Relaxed structures: P4/mmm MnPt(101) on P212121 BaGeO3(001)

2 cells of MnPt(101) on 2 of BaGeO3(001), with [010] along [010]; the film is strained by +0.9% and −0.5% in the plane and −0.2% along its normal. The learned potential PET-MAD placed the film on the substrate, for up to three pairs of terminations. DFT then relaxed up to 6 Å on each side of the interface, with the rest of the substrate held and the rest of the film rigid, and the same atoms of each slab alone.

The strained slab of P4/mmm MnPt(101) alone (24 Mn and 24 Pt atoms), relaxed in r2SCAN+rVV10:
48
Lattice="0 5.7 0 -9.1875 0 0 0 0 25.6" pbc="T T F"
Mn -5.638 2.774 7.176
Mn -1.044 2.774 7.176
Mn -5.638 5.624 7.176
Mn -1.044 5.624 7.176
Pt -7.91 1.349 7.3
Pt -3.316 1.349 7.3
Pt -7.91 4.199 7.3
Pt -3.316 4.199 7.3
Mn -7.433 2.774 9.441
Mn -2.839 2.774 9.441
Mn -7.433 5.624 9.441
Mn -2.839 5.624 9.441
Pt -5.154 1.349 9.47
Pt -0.56 1.349 9.47
Pt -5.154 4.199 9.47
Pt -0.56 4.199 9.47
Pt -6.869 1.349 11.694
Pt -2.275 1.349 11.694
Mn -9.158 2.774 11.685
Mn -4.565 2.774 11.685
Pt -6.869 4.199 11.694
Pt -2.275 4.199 11.694
Mn -9.158 5.624 11.685
Mn -4.565 5.624 11.685
Pt -8.591 1.349 13.915
Pt -3.997 1.349 13.915
Mn -6.294 2.774 13.915
Mn -1.7 2.774 13.915
Pt -8.591 4.199 13.915
Pt -3.997 4.199 13.915
Mn -6.294 5.624 13.915
Mn -1.7 5.624 13.915
Pt -5.719 1.349 16.144
Pt -1.125 1.349 16.144
Mn -8.016 2.774 16.144
Mn -3.422 2.774 16.144
Pt -5.719 4.199 16.144
Pt -1.125 4.199 16.144
Mn -8.016 5.624 16.144
Mn -3.422 5.624 16.144
Pt -7.441 1.349 18.373
Pt -2.847 1.349 18.373
Mn -5.144 2.774 18.373
Mn -0.55 2.774 18.373
Pt -7.441 4.199 18.373
Pt -2.847 4.199 18.373
Mn -5.144 5.624 18.373
Mn -0.55 5.624 18.373
